Computed properties of Hf4GaPbAs6 (I-42m)

This crystal was derived from Hf2GeAs3 (P-4m2; itself a constructed crystal) by replacing 50% of the Ge by Pb in an ordered pattern, then replacing Ge by Ga.

Method
The geometry is from PBEsol (our DFT code, 420 eV cutoff) under symmetry constraints. Values from the hybrid HSE06 (our DFT code) and the machine-learned potential PET-OMat-S follow a separate relaxation.

Computing times, on virtual CPUs of a shared AMD EPYC server
Method | k-points | One run
PBEsol (our DFT code) | 6×6×6 | 87 s on 1 CPU
r2SCAN (our DFT code) | 6×6×6 | 77 s on 1 CPU
rMS-RPBEl (VASP) | 6×6×6 | not given
HSE06 (our DFT code) | 6×6×6 | 1.8 min on 12 CPUs
PET-OMat-S | n/a | under 1 s on 1 CPU
One run is the wall time to compute the 12-atom cell from scratch, at fixed geometry with those k-points, plus any analysis of its bands, orbitals and charges, which differs between methods.

HSE06 tends to make a metal's bands too wide and its moments too large, so a GGA is often nearer to measurement. The density of states is a broadened average over interpolated bands, and can be 20% or more from the value at the Fermi level itself.

Structure
The crystal is tetragonal (I-42m). Its primitive cell in POSCAR format:
Hf4GaPbAs6
1.0
-3.7515 3.7515 0
-3.7515 -3.7515 0
3.7515 0 8.1785
Pb Ga As Hf
1 1 6 4
Direct
0 0 0
0.5 0.5 0
0 0.5 0
0.5 0 0
0.5627 0.057 0.6198
0.057 0.5627 0.6198
0.943 0.943 0.3802
0.4373 0.4373 0.3802
0.3973 0.881 0.2782
0.881 0.3973 0.2782
0.119 0.119 0.7218
0.6027 0.6027 0.7218

Properties
Property | Method and value
Formation energy (eV/atom) | PBEsol gives −0.606, HSE06 gives −0.667, PET-OMat-S gives −0.554
Volume per atom (Å³) | PBEsol gives 19.18, HSE06 gives 19.60, PET-OMat-S gives 20.02
Bulk modulus (GPa) | PBEsol gives 114, PET-OMat-S gives 102
Density of states within 0.4 eV of E_F (states/eV per atom) | PBEsol gives 0.40, HSE06 gives 0.32
Shear modulus (GPa) | PBEsol gives 50, PET-OMat-S gives 47

It has no band gap in PBEsol, and the states at the Fermi level are mainly Hf d and As p. It has none in HSE06 either.

Stability
At 0 K, PBEsol finds no imaginary vibration at the zone centre.